MgTiF6 (Fm-3m)

This crystal was modelled from MgHfF6 (Fm-3m; itself a constructed crystal) by replacing Hf by Ti.

How was it computed?
The geometry is from HSE06 (VASP, 520 eV cutoff) under symmetry constraints. Values from r2SCAN (VASP), the machine-learned potential PET-MAD-S 1.6+D3(BJ) and TM (VASP) follow a separate relaxation.

Computing times, on virtual CPUs of a shared Intel Xeon server
Method | k-points | One run
HSE06 (VASP) | 4×4×4 | not given
r2SCAN (VASP) | 6×6×6 | not given
TM (VASP) | 6×6×6 | not given
SCAN (GPAW) | 6×6×6 | 4 min on 2 CPUs
r2SCAN0 (VASP) | 3×3×3 | not given
HSE06+BSE (VASP) | 5×5×5 | not given
PET-MAD-S 1.6+D3(BJ) | n/a | under 1 s on 1 CPU
One run is the wall time to compute the 8-atom cell from scratch, at fixed geometry with those k-points, plus any analysis of its bands, orbitals and charges, which differs between methods. Semilocal runs correct the energies, forces and stresses of HSE06 (VASP) for a coarse k-mesh, and a single run's time leaves them out. The time of a method with +BSE in its name includes its semilocal bands and screening, but not the run whose gap it borrows.

TM is Tao and Mo's meta-GGA, which comes from an expansion of the density matrix. TM typically makes a semiconductor's gap 1.0 eV too narrow.

Where are the atoms?
The crystal is cubic, Fm-3m (No. 225), with a = 7.695 Å. Its sites are F 24e (0, 0, 0.258); Mg 4a (0, 0, 0); Ti 4b (0, 0, 1/2). Mg has 6 F at 1.98 Å; Ti has 6 F at 1.87 Å.

What is known of its stability?
At 0 K, PBEsol in the program Quantum ESPRESSO finds a vibration that is very soft or unstable, though PBEsol in the program VASP finds no imaginary vibration at the zone centre.

What does the calculation predict?
Property | Method and value
Band gap (eV) | HSE06 gives 6.87, r2SCAN gives 5.14, TM gives 4.64
Formation energy (eV/atom) | HSE06 gives −3.676, r2SCAN gives −3.784, PET-MAD-S 1.6+D3(BJ) gives −3.780, TM gives −3.535
Volume per atom (Å³) | HSE06 gives 14.24, r2SCAN gives 14.14, PET-MAD-S 1.6+D3(BJ) gives 14.11, TM gives 14.24
Bulk modulus (GPa) | PET-MAD-S 1.6+D3(BJ) gives 83
Shear modulus (GPa) | PET-MAD-S 1.6+D3(BJ) gives 45
Debye temperature from elasticity (K) | PET-MAD-S 1.6+D3(BJ) gives 554
Highest TO phonon at Γ (cm⁻¹) | PET-MAD-S 1.6+D3(BJ) gives 663

In HSE06 the gap is direct; the valence edge is mainly F p; the conduction edge is mainly Ti d. Excitons were added by the Bethe-Salpeter equation (HSE06+BSE, in VASP), on PBEsol bands moved rigidly to the gap of HSE06. In tests, such excitons' binding energies lay up to 35% above those of published calculations. The ions are held still. In a polar crystal their screening weakens the real binding, at times severalfold if it is well under 1 eV. The equation's k-mesh and limited bands can put its refractive index 5% off, or 10% near the absorption edge. HSE06's gap is often 1 to 3 eV too narrow in a wide-gap crystal, and about 1 eV in a thin film, which puts the excitons too low by as much, and an index up to 15% too high. In HSE06+BSE, the lowest direct exciton's binding energy is 3.61 eV, the lowest bright exciton's energy is 4.60 eV and the mean refractive index at 589 nm is 1.56. The binding energy counts from the smallest direct gap, and that exciton is dark or weak.